Relaxed structures from a DFT study of a Ga dangling bond (backed by three N) near the interface of SiO2 on the polar faces of GaN

They can include metastable forms and reference structures, such as a clean host or a free molecule. Learned potentials proposed many of the starting structures, and made any amorphous part.

A reaction's end (Ga79H8N75O74Si33), relaxed in r2SCAN:
269
Lattice="11.4786 0 0 -0.4415 11.4701 0 0.483 -0.349 25.1699" pbc="T T T"
N 2.309 8.894 0.431
N 8.47 7.251 0.511
N 4.609 11.161 0.595
N 9.392 4.23 0.698
N 6.261 4.93 0.738
N 3.233 5.782 0.717
N 0.126 6.525 0.719
N 5.423 8.061 0.684
N 1.904 0.51 0.846
N 1.024 3.52 0.847
N 10.724 9.613 0.823
N 7.737 10.399 0.832
N 10.329 1.234 0.903
N 7.212 1.973 0.887
N 4.125 2.774 0.959
Ga 4.084 9.397 1.212
Ga 3.738 0.933 1.342
Ga 8.026 5.48 1.267
Ga 1.889 7.109 1.262
Ga 10.266 7.785 1.254
Ga 7.211 8.596 1.325
Ga 1.043 10.139 1.321
Ga 6.775 0.161 1.375
Ga 8.991 2.479 1.433
Ga 2.777 4.046 1.439
Ga 11.133 4.786 1.365
Ga 5.011 6.251 1.369
Ga 0.579 1.755 1.495
Ga 5.897 3.236 1.518
Ga 9.468 10.936 1.491
N 1.915 7.101 3.242
N 10.269 7.832 3.242
N 4.11 9.37 3.214
N 6.773 0.175 3.336
N 3.702 0.946 3.322
N 11.164 4.778 3.321
N 8.079 5.55 3.256
N 5.006 6.31 3.311
N 7.209 8.59 3.276
N 1.042 10.124 3.281
N 0.604 1.736 3.414
N 8.972 2.494 3.383
N 5.893 3.246 3.431
N 2.786 4.035 3.372
N 9.437 10.9 3.413
Ga 3.234 5.832 3.948
Ga 0.139 6.58 3.902
Ga 8.527 7.316 3.938
Ga 5.434 8.104 3.92
Ga 2.369 8.865 3.927
Ga 10.76 9.595 3.947
Ga 1.935 0.436 3.954
Ga 10.309 1.227 4.016
Ga 7.213 1.954 4.006
Ga 4.11 2.735 3.993
Ga 1.018 3.532 3.999
Ga 9.394 4.295 3.967
Ga 6.337 5.053 3.979
Ga 7.654 10.369 3.967
Ga 4.566 11.132 3.952
N 1.927 0.446 5.906
N 7.207 1.972 5.942
N 4.117 2.754 5.941
N 1.022 3.526 5.934
N 9.399 4.303 5.92
N 6.334 5.062 5.927
N 3.251 5.834 5.896
N 0.152 6.586 5.871
N 8.534 7.334 5.902
N 5.455 8.107 5.893
N 2.38 8.875 5.889
N 10.772 9.617 5.901
N 7.66 10.379 5.92
N 4.576 11.144 5.917
N 10.315 1.226 5.959
Ga 3.687 0.955 6.537
Ga 8.971 2.508 6.543
Ga 2.791 4.057 6.533
Ga 11.173 4.808 6.536
Ga 1.918 7.094 6.529
Ga 10.3 7.846 6.544
Ga 1.054 10.14 6.548
Ga 9.436 10.887 6.535
Ga 6.786 0.186 6.567
Ga 0.62 1.729 6.556
Ga 5.897 3.275 6.556
Ga 8.083 5.569 6.6
Ga 5.013 6.33 6.571
Ga 7.217 8.604 6.572
Ga 4.14 9.364 6.568
N 6.803 0.198 8.523
N 3.694 0.97 8.488
N 0.643 1.729 8.521
N 8.963 2.507 8.474
N 5.901 3.289 8.506
N 2.781 4.079 8.465
N 11.174 4.805 8.479
N 5.025 6.33 8.536
N 1.928 7.1 8.471
N 10.295 7.867 8.496
N 7.23 8.614 8.54
N 4.159 9.368 8.543
N 1.075 10.158 8.512
N 9.453 10.895 8.479
N 8.075 5.571 8.566
Ga 10.302 1.235 9.041
Ga 4.102 2.796 9.048
Ga 1.034 3.553 9.113
Ga 9.415 4.273 9.14
Ga 0.159 6.596 9.101
Ga 2.367 8.855 9.148
Ga 10.789 9.642 9.145
Ga 4.585 11.188 9.112
Ga 1.968 0.45 9.177
Ga 7.21 2.002 9.15
Ga 6.309 5.048 9.248
Ga 3.248 5.838 9.174
Ga 8.55 7.348 9.215
Ga 5.493 8.082 9.209
Ga 7.705 10.397 9.174
N 10.312 1.258 10.948
N 4.054 2.834 10.929
N 0.16 6.612 11.007
N 7.181 2.002 11.109
N 0.999 3.538 11.086
N 9.407 4.237 11.062
N 3.249 5.844 11.093
N 2.403 8.865 11.108
N 10.857 9.651 11.089
N 7.77 10.421 11.12
N 4.572 11.212 11.079
N 8.552 7.345 11.199
N 5.506 8.102 11.231
N 2.002 0.48 11.282
N 6.273 5.028 11.273
Ga 0.571 1.73 11.478
Ga 4.167 9.408 11.476
Ga 6.831 0.203 11.721
Ga 3.818 1.123 11.732
Ga 8.976 2.466 11.736
Ga 5.778 3.184 11.719
Ga 11.157 4.848 11.654
Ga 10.356 7.869 11.679
Ga 9.565 10.958 11.695
Ga 2.775 4.073 11.764
Ga 8.101 5.506 11.77
Ga 1.903 7.055 11.819
Ga 7.286 8.672 11.897
Ga 1.115 10.119 11.87
Ga 4.936 6.321 11.968
O 4.88 2.04 13.183
O 10.758 -0.004 13.316
H 2.744 3.967 13.282
H 1.757 6.947 13.327
O 11.068 5.255 13.417
O 6.097 11.247 13.428
O 8.955 1.919 13.471
O 8.378 5.207 13.522
O 10.449 8.362 13.541
O 7.332 8.921 13.703
O 1.302 9.632 13.656
O 4.756 6.33 13.798
H 11.277 8.862 13.783
Si 9.74 0.783 14.325
Si 9.761 5.229 14.331
H 10.17 7.764 14.292
Si 6.942 10.317 14.437
Si 4.903 2.38 14.796
O 6.063 3.531 14.902
O 3.136 8.039 14.947
Si 2.293 9.417 14.927
O 3.39 10.62 14.896
O 8.275 11.132 14.924
Si 3.887 6.607 15.134
O 3.436 2.884 15.258
O 2.741 5.442 15.334
O 9.724 6.615 15.271
O 9.855 4.021 15.368
O 10.595 1.489 15.515
O 5.309 1.129 15.724
O 5.912 10.134 15.695
O 0.885 3.435 15.782
Si 2.418 3.963 15.923
Si 4.579 11.019 15.948
O 7.423 5.658 16.02
Si 10.835 2.982 16.103
Si 6.785 4.155 16.218
O 1.43 9.475 16.275
Si 8.572 6.753 16.424
O 4.763 6.682 16.542
O 8.217 8.336 16.6
O 7.822 3.086 16.835
O 10.429 9.792 16.854
O 5.602 4.34 17.313
O 4.04 10.749 17.449
O 2.667 4.008 17.498
Si 0.426 9.54 17.513
Si 8.951 9.51 17.472
O 10.32 3.013 17.661
O 7.995 10.799 17.697
Si 5.256 5.831 17.86
O 9.137 6.301 17.872
Si 8.758 2.999 18.166
O 0.481 8.133 18.334
O 0.856 10.766 18.498
O 6.61 6.315 18.672
Si 2.72 4.78 18.896
O 4.054 5.713 18.934
Si 4.733 -0.247 18.98
Si 7.885 0.128 19.017
O 8.445 1.636 18.958
O 9.311 9.046 18.99
O 6.294 0.107 19.104
O 1.425 5.731 19.095
Si 8.136 5.838 19.072
O 3.912 1.127 19.246
O 8.337 4.227 19.155
Si 0.966 7.204 19.576
Si 1.093 -0.227 20.047
O 2.774 3.583 19.959
O 3.863 10.009 19.982
Si 3.06 2.036 20.293
O 2.258 7.897 20.254
Si 9.36 9.982 20.325
O 1.608 1.278 20.353
O 8.004 10.852 20.351
O 10.561 11.066 20.377
O 8.595 6.521 20.457
O 11.227 6.994 20.644
Si 2.762 9.28 20.928
O 1.48 10.265 21.026
Si 9.773 7.266 21.289
O 9.522 8.858 21.455
O 3.946 2.172 21.637
O 5.35 0.047 22.32
O 3.212 8.914 22.45
Si 4.841 1.492 22.782
O 9.661 6.721 22.834
O 5.738 8.988 23.395
O 6.062 2.263 23.53
O 4.92 4.486 23.511
O 11.085 4.602 23.539
O 1.092 7.692 23.529
O 9.789 2.252 23.619
O 8.372 4.426 23.627
O 2.335 5.09 23.558
O 1.138 1.229 23.728
O 6.987 6.593 23.656
O 7.806 -0.219 23.789
O 4.296 6.937 23.797
Si 2.278 8.731 23.782
O 8.35 8.666 23.809
Ga 5.619 10.729 23.767
O 9.933 10.683 23.809
O 3.718 1.074 23.946
Ga 0.762 5.93 23.927
Si 8.541 7.08 23.943
O 1.667 10.245 23.862
Si 9.803 3.793 24.043
Ga 6.612 4.026 23.954
Ga 10.874 0.924 24.099
Si 3.787 5.415 24.09
Si 5.749 7.592 24.083
Si 8.467 10.2 24.23
Si 2.33 0.321 24.257
H 7.672 1.593 25.03
H 1.516 3.122 24.993
H 11.153 9.381 24.976
H 4.678 2.451 25.113

A reaction's end (Ga79H8N75O74Si33), relaxed in r2SCAN:
269
Lattice="11.4786 0 0 -0.4415 11.4701 0 0.483 -0.349 25.1699" pbc="T T T"
N 2.304 8.839 0.416
N 8.458 7.195 0.515
N 4.594 11.105 0.587
N 9.382 4.176 0.681
N 6.252 4.876 0.728
N 3.225 5.727 0.699
N 0.118 6.473 0.698
N 5.412 8.007 0.671
N 1.889 0.452 0.829
N 1.013 3.462 0.829
N 10.711 9.553 0.81
N 7.721 10.352 0.841
N 10.317 1.181 0.887
N 7.197 1.919 0.877
N 4.112 2.717 0.948
Ga 1.881 7.054 1.248
Ga 10.255 7.726 1.246
Ga 4.072 9.339 1.204
Ga 3.72 0.876 1.329
Ga 11.124 4.732 1.344
Ga 8.016 5.423 1.261
Ga 7.197 8.544 1.32
Ga 1.031 10.078 1.301
Ga 6.756 0.109 1.374
Ga 8.978 2.423 1.415
Ga 2.765 3.991 1.42
Ga 5 6.197 1.356
Ga 0.566 1.697 1.48
Ga 5.882 3.18 1.505
Ga 9.459 10.881 1.479
N 8.062 5.486 3.244
N 1.899 7.035 3.231
N 10.254 7.763 3.231
N 4.091 9.304 3.206
N 6.753 0.111 3.331
N 3.683 0.878 3.308
N 11.149 4.713 3.3
N 4.988 6.246 3.296
N 7.191 8.525 3.27
N 1.025 10.053 3.263
N 0.587 1.665 3.398
N 8.953 2.427 3.365
N 5.873 3.182 3.417
N 2.771 3.969 3.352
N 9.422 10.831 3.4
Ga 1.917 0.361 3.938
Ga 9.377 4.228 3.944
Ga 3.218 5.764 3.934
Ga 0.123 6.511 3.89
Ga 8.511 7.25 3.928
Ga 5.415 8.038 3.91
Ga 2.35 8.799 3.921
Ga 10.745 9.526 3.934
Ga 4.545 11.066 3.943
Ga 10.289 1.158 3.999
Ga 7.194 1.89 3.992
Ga 4.09 2.666 3.977
Ga 1.003 3.463 3.974
Ga 6.318 4.987 3.964
Ga 7.639 10.305 3.954
N 1.907 0.355 5.888
N 10.285 1.144 5.94
N 7.18 1.9 5.927
N 4.091 2.671 5.924
N 1.006 3.443 5.902
N 9.374 4.229 5.891
N 6.31 4.99 5.909
N 3.234 5.755 5.882
N 0.133 6.506 5.861
N 8.514 7.263 5.891
N 5.431 8.033 5.883
N 2.353 8.799 5.889
N 10.752 9.536 5.888
N 7.64 10.307 5.907
N 4.55 11.068 5.907
Ga 6.761 0.112 6.549
Ga 3.658 0.874 6.531
Ga 0.599 1.643 6.52
Ga 8.947 2.438 6.519
Ga 5.867 3.204 6.536
Ga 2.767 3.975 6.516
Ga 11.152 4.714 6.505
Ga 1.901 7.011 6.516
Ga 10.282 7.769 6.537
Ga 9.419 10.802 6.525
Ga 8.06 5.493 6.578
Ga 4.993 6.256 6.56
Ga 7.194 8.533 6.554
Ga 4.117 9.29 6.559
Ga 1.02 10.061 6.554
N 8.932 2.437 8.444
N 2.755 3.986 8.447
N 11.152 4.68 8.436
N 6.77 0.118 8.505
N 3.654 0.878 8.484
N 0.613 1.617 8.46
N 5.861 3.219 8.483
N 8.044 5.493 8.538
N 5.006 6.254 8.53
N 1.915 7.005 8.463
N 10.28 7.769 8.496
N 7.2 8.546 8.517
N 4.131 9.289 8.541
N 1.025 10.065 8.533
N 9.44 10.788 8.473
Ga 10.279 1.153 8.985
Ga 4.072 2.704 9.036
Ga 0.133 6.454 9.048
Ga 7.174 1.931 9.104
Ga 1.007 3.412 9.096
Ga 9.392 4.207 9.121
Ga 2.337 8.775 9.116
Ga 4.555 11.111 9.106
Ga 1.915 0.372 9.195
Ga 6.288 4.968 9.241
Ga 3.241 5.731 9.151
Ga 8.513 7.272 9.182
Ga 5.474 8.008 9.2
Ga 10.752 9.529 9.195
Ga 7.683 10.326 9.154
N 10.244 1.18 10.864
N 4.031 2.734 10.92
N 0.151 6.41 10.939
N 7.129 1.942 11.044
N 0.998 3.332 11.018
N 9.371 4.206 11.045
N 3.255 5.729 11.099
N 8.493 7.282 11.135
N 2.368 8.764 11.092
N 7.75 10.367 11.102
N 4.54 11.127 11.095
N 5.493 8.04 11.23
N 10.799 9.499 11.228
N 1.947 0.366 11.264
N 6.243 4.952 11.28
Ga 4.134 9.321 11.469
Ga 0.463 1.567 11.64
Ga 8.925 2.423 11.617
Ga 1.877 6.946 11.571
Ga 6.81 0.156 11.68
Ga 3.757 1.03 11.699
Ga 5.744 3.106 11.721
Ga 2.716 3.932 11.745
Ga 11.172 4.632 11.717
Ga 10.31 7.631 11.683
Ga 9.546 10.923 11.678
Ga 8.068 5.461 11.767
Ga 7.286 8.624 11.889
Ga 1.095 10.023 11.912
Ga 4.938 6.263 11.978
O 10.944 0.401 13.19
O 4.9 2.087 13.214
H 11.34 4.32 13.208
H 2.704 3.878 13.273
O 10.568 6.779 13.329
O 6.641 -0.131 13.427
O 8.871 2.047 13.383
O 1.493 6.729 13.393
H 0.447 6.759 13.52
O 8.273 5.513 13.559
O 7.456 9.006 13.675
O 1.519 9.747 13.66
O 4.773 6.509 13.811
H 1.958 7.274 14.066
Si 9.798 1.044 14.23
Si 9.602 5.932 14.345
Si 7.102 10.424 14.391
Si 4.95 2.456 14.818
O 8.495 11.23 14.763
O 6.028 3.691 14.926
O 3.024 8.04 15.019
Si 2.362 9.55 15.004
O 3.579 10.617 15.01
O 10.144 4.62 15.137
Si 3.979 6.704 15.204
O 3.48 2.896 15.346
O 10.508 1.907 15.399
O 2.93 5.476 15.419
O 9.486 7.081 15.472
O 5.435 1.227 15.741
O 0.953 3.62 15.7
O 6.138 10.283 15.704
Si 10.844 3.407 15.942
Si 2.493 4.02 15.973
Si 4.778 11.109 15.999
O 7.317 5.872 16.119
Si 6.736 4.342 16.237
O 1.452 9.687 16.317
O 4.822 6.878 16.607
Si 8.388 7.022 16.611
O 7.856 3.322 16.785
O 7.991 8.574 16.893
O 10.395 9.867 16.872
O 5.558 4.477 17.352
O 10.318 3.435 17.502
Si 0.397 9.625 17.524
O 4.292 10.838 17.514
O 2.601 4.061 17.566
Si 8.94 9.699 17.585
O 8.066 11.045 17.766
Si 5.232 5.968 17.922
O 9.046 6.512 17.995
Si 8.807 3.251 18.11
O 0.486 8.174 18.265
O 0.784 10.812 18.577
O 6.542 6.431 18.798
O 8.591 1.871 18.908
Si 2.693 4.869 18.945
O 3.984 5.859 18.93
Si 4.872 -0.135 19.05
Si 7.99 0.385 19.085
O 9.388 9.282 19.093
O 6.396 0.363 19.238
O 8.319 4.382 19.18
O 1.398 5.81 19.194
Si 8.08 5.984 19.18
O 3.941 1.179 19.268
Si 0.947 7.321 19.571
O 2.873 3.688 20.015
O 4.012 10.067 20
Si 1.153 -0.109 20.11
O 2.228 8.076 20.204
O 1.618 1.429 20.31
Si 3.101 2.119 20.303
O 8.123 11.131 20.426
Si 9.414 10.164 20.456
O 8.541 6.652 20.566
O 11.19 7.176 20.633
O 10.674 11.16 20.615
Si 2.853 9.386 20.924
O 1.678 10.488 21.061
Si 9.757 7.399 21.341
O 9.462 8.98 21.543
O 3.969 2.186 21.662
O 5.355 0.024 22.318
O 3.242 8.913 22.436
Si 4.841 1.463 22.794
O 9.702 6.769 22.861
O 5.727 8.941 23.38
O 4.926 4.455 23.488
O 11.073 4.565 23.517
O 2.331 5.028 23.543
O 1.13 7.629 23.483
O 6.058 2.224 23.559
O 9.779 2.209 23.601
O 8.374 4.404 23.609
O 6.982 6.542 23.644
O 1.124 1.167 23.706
O 7.79 -0.265 23.79
O 4.282 6.895 23.781
O 8.298 8.617 23.848
Si 2.297 8.682 23.757
O 9.912 10.631 23.819
Ga 5.603 10.68 23.763
O 3.704 1.018 23.934
Ga 6.613 3.995 23.949
Ga 0.763 5.882 23.907
O 1.649 10.181 23.855
Si 9.798 3.75 24.026
Si 8.533 7.034 23.952
Ga 10.859 0.875 24.083
Si 3.782 5.367 24.072
Si 5.742 7.544 24.069
Si 2.316 0.261 24.239
Si 8.444 10.154 24.242
H 7.649 1.535 25.021
H 1.507 3.063 24.975
H 11.139 9.322 24.963
H 4.674 2.395 25.103

A reaction's end (Ga79H8N75O74Si33), relaxed in HSE06:
269
Lattice="11.4786 0 0 -0.4415 11.4701 0 0.483 -0.349 25.1699" pbc="T T T"
N 2.317 8.896 0.445
N 8.474 7.255 0.516
N 4.614 11.163 0.609
N 9.398 4.232 0.707
N 6.264 4.93 0.746
N 3.24 5.781 0.724
N 0.133 6.526 0.731
N 5.428 8.062 0.697
N 10.73 9.615 0.833
N 7.741 10.399 0.848
N 1.91 0.508 0.858
N 10.332 1.237 0.913
N 7.217 1.975 0.899
N 1.03 3.52 0.858
N 4.13 2.772 0.967
Ga 4.09 9.399 1.222
Ga 8.03 5.482 1.268
Ga 1.897 7.11 1.269
Ga 10.273 7.787 1.26
Ga 7.216 8.596 1.331
Ga 1.048 10.138 1.327
Ga 6.779 0.163 1.385
Ga 3.742 0.934 1.353
Ga 8.996 2.482 1.44
Ga 2.783 4.045 1.443
Ga 11.139 4.787 1.372
Ga 5.016 6.251 1.375
Ga 0.583 1.755 1.5
Ga 5.9 3.237 1.525
Ga 9.474 10.938 1.496
N 1.92 7.102 3.247
N 10.273 7.832 3.247
N 4.114 9.372 3.221
N 6.777 0.176 3.344
N 3.706 0.946 3.331
N 11.168 4.78 3.327
N 8.083 5.552 3.257
N 5.01 6.311 3.315
N 7.213 8.59 3.281
N 1.046 10.124 3.287
N 0.608 1.737 3.419
N 8.976 2.496 3.389
N 5.897 3.248 3.436
N 2.791 4.036 3.376
N 9.441 10.902 3.418
Ga 3.238 5.833 3.949
Ga 0.144 6.582 3.903
Ga 8.531 7.316 3.939
Ga 5.438 8.105 3.923
Ga 2.374 8.867 3.93
Ga 10.764 9.596 3.949
Ga 1.938 0.436 3.956
Ga 10.313 1.228 4.018
Ga 7.218 1.956 4.008
Ga 4.114 2.737 3.995
Ga 1.022 3.533 4.001
Ga 9.397 4.297 3.968
Ga 6.341 5.054 3.98
Ga 7.659 10.37 3.968
Ga 4.571 11.133 3.956
N 1.93 0.447 5.907
N 7.211 1.974 5.942
N 4.12 2.755 5.941
N 1.026 3.527 5.934
N 9.401 4.305 5.919
N 6.338 5.063 5.926
N 3.254 5.836 5.895
N 0.155 6.588 5.87
N 8.537 7.335 5.901
N 5.458 8.108 5.894
N 2.383 8.876 5.891
N 10.775 9.618 5.901
N 7.663 10.379 5.92
N 4.579 11.144 5.919
N 10.318 1.227 5.96
Ga 3.69 0.956 6.533
Ga 8.975 2.51 6.54
Ga 2.794 4.059 6.529
Ga 11.176 4.81 6.531
Ga 1.921 7.095 6.525
Ga 10.302 7.847 6.542
Ga 1.056 10.141 6.545
Ga 9.439 10.888 6.532
Ga 6.79 0.188 6.562
Ga 0.623 1.73 6.554
Ga 5.901 3.277 6.552
Ga 8.086 5.571 6.597
Ga 5.016 6.331 6.567
Ga 7.221 8.605 6.569
Ga 4.143 9.365 6.567
N 6.805 0.201 8.516
N 3.695 0.971 8.481
N 0.646 1.73 8.52
N 8.966 2.509 8.47
N 5.903 3.291 8.5
N 2.783 4.081 8.459
N 11.174 4.807 8.473
N 5.027 6.331 8.53
N 1.929 7.102 8.466
N 10.296 7.869 8.492
N 7.232 8.615 8.534
N 4.16 9.369 8.542
N 1.075 10.159 8.506
N 9.455 10.896 8.474
N 8.076 5.573 8.562
Ga 10.303 1.236 9.032
Ga 4.104 2.797 9.038
Ga 7.212 2.003 9.14
Ga 1.036 3.558 9.103
Ga 9.416 4.275 9.133
Ga 0.16 6.597 9.093
Ga 2.366 8.857 9.139
Ga 10.79 9.643 9.138
Ga 4.588 11.192 9.102
Ga 1.971 0.449 9.169
Ga 6.31 5.05 9.242
Ga 3.251 5.84 9.164
Ga 8.551 7.35 9.209
Ga 5.497 8.082 9.201
Ga 7.706 10.399 9.164
N 10.317 1.26 10.939
N 4.055 2.835 10.918
N 0.158 6.613 10.998
N 7.181 2.004 11.097
N 0.998 3.542 11.074
N 9.407 4.239 11.053
N 3.252 5.847 11.081
N 2.402 8.871 11.097
N 10.857 9.652 11.082
N 7.77 10.425 11.107
N 4.57 11.214 11.067
N 8.55 7.347 11.191
N 5.505 8.104 11.22
N 2.003 0.482 11.272
N 6.273 5.029 11.265
Ga 0.577 1.735 11.449
Ga 4.167 9.41 11.449
Ga 11.155 4.85 11.648
Ga 6.83 0.205 11.705
Ga 3.818 1.126 11.718
Ga 8.977 2.466 11.721
Ga 5.778 3.185 11.704
Ga 2.776 4.075 11.746
Ga 10.355 7.87 11.668
Ga 9.565 10.96 11.683
Ga 8.101 5.508 11.761
Ga 1.905 7.059 11.801
Ga 7.284 8.678 11.885
Ga 1.115 10.12 11.864
Ga 4.935 6.324 11.959
O 4.867 2.054 13.174
O 10.738 -0.011 13.308
H 2.743 3.964 13.269
H 1.76 6.948 13.314
O 11.055 5.257 13.408
O 6.09 11.258 13.411
O 8.963 1.926 13.454
O 8.377 5.212 13.513
O 10.461 8.346 13.532
O 7.326 8.945 13.687
O 1.301 9.627 13.651
O 4.739 6.343 13.788
H 11.282 8.848 13.775
Si 9.732 0.788 14.311
Si 9.753 5.229 14.325
H 10.173 7.759 14.281
Si 6.933 10.335 14.422
Si 4.886 2.381 14.788
O 6.047 3.525 14.91
Si 2.279 9.408 14.929
O 3.378 10.604 14.908
O 8.257 11.153 14.915
O 3.113 8.027 14.954
Si 3.873 6.603 15.127
O 3.421 2.886 15.254
O 2.734 5.435 15.321
O 9.71 6.609 15.269
O 9.854 4.02 15.359
O 10.593 1.491 15.498
O 5.28 1.126 15.71
O 5.905 10.146 15.678
O 0.876 3.431 15.78
Si 2.405 3.964 15.918
Si 4.569 11.016 15.945
O 7.411 5.652 16.018
Si 10.827 2.978 16.093
Si 6.772 4.151 16.22
O 1.412 9.468 16.273
Si 8.563 6.74 16.424
O 4.752 6.671 16.533
O 8.213 8.321 16.613
O 7.814 3.09 16.834
O 10.421 9.773 16.858
O 5.594 4.338 17.315
O 2.646 4.023 17.491
Si 0.416 9.522 17.514
Si 8.947 9.496 17.479
O 4.053 10.748 17.452
O 10.308 3.006 17.649
O 7.994 10.783 17.702
Si 5.247 5.829 17.853
O 9.123 6.282 17.868
Si 8.751 2.994 18.159
O 0.484 8.115 18.33
O 0.841 10.747 18.5
O 6.6 6.304 18.668
O 8.439 1.629 18.943
Si 2.717 4.778 18.896
O 4.046 5.715 18.926
Si 7.889 0.121 19.015
O 9.316 9.046 18.996
Si 4.302 11.205 18.986
O 6.301 0.09 19.115
O 1.424 5.721 19.124
Si 8.124 5.824 19.069
O 8.331 4.216 19.155
O 3.921 1.103 19.263
Si 0.957 7.197 19.582
O 2.796 3.57 19.944
Si 1.098 -0.231 20.043
O 3.877 9.984 19.979
O 1.604 1.28 20.329
Si 3.062 2.024 20.289
O 2.239 7.901 20.263
Si 9.363 9.979 20.329
O 8.019 10.861 20.35
O 8.586 6.511 20.45
O 10.574 11.047 20.396
O 11.211 6.996 20.641
Si 2.767 9.275 20.93
O 1.508 10.285 21.022
Si 9.755 7.261 21.283
O 9.501 8.85 21.454
O 3.929 2.16 21.644
O 5.356 0.059 22.34
O 3.21 8.907 22.451
Si 4.832 1.498 22.79
O 9.64 6.724 22.829
O 5.735 8.994 23.417
O 6.041 2.282 23.537
O 4.938 4.523 23.506
O 9.807 2.264 23.628
O 8.375 4.428 23.646
O 11.081 4.621 23.553
O 2.348 5.092 23.57
O 1.108 7.69 23.552
O 1.143 1.218 23.749
O 6.986 6.602 23.67
O 7.809 -0.216 23.816
O 4.291 6.954 23.821
Si 2.293 8.727 23.794
O 8.347 8.671 23.825
Ga 5.623 10.735 23.782
O 9.93 10.687 23.834
Ga 0.778 5.929 23.941
Si 8.538 7.086 23.95
O 1.688 10.242 23.876
O 3.719 1.075 23.958
Ga 6.614 4.034 23.959
Ga 10.877 0.926 24.109
Si 9.809 3.802 24.054
Si 3.796 5.426 24.099
Si 5.751 7.598 24.1
Si 2.338 0.316 24.272
Si 8.467 10.202 24.25
H 7.678 1.59 25.045
H 1.522 3.12 25.006
H 11.158 9.385 24.988
H 4.685 2.441 25.122
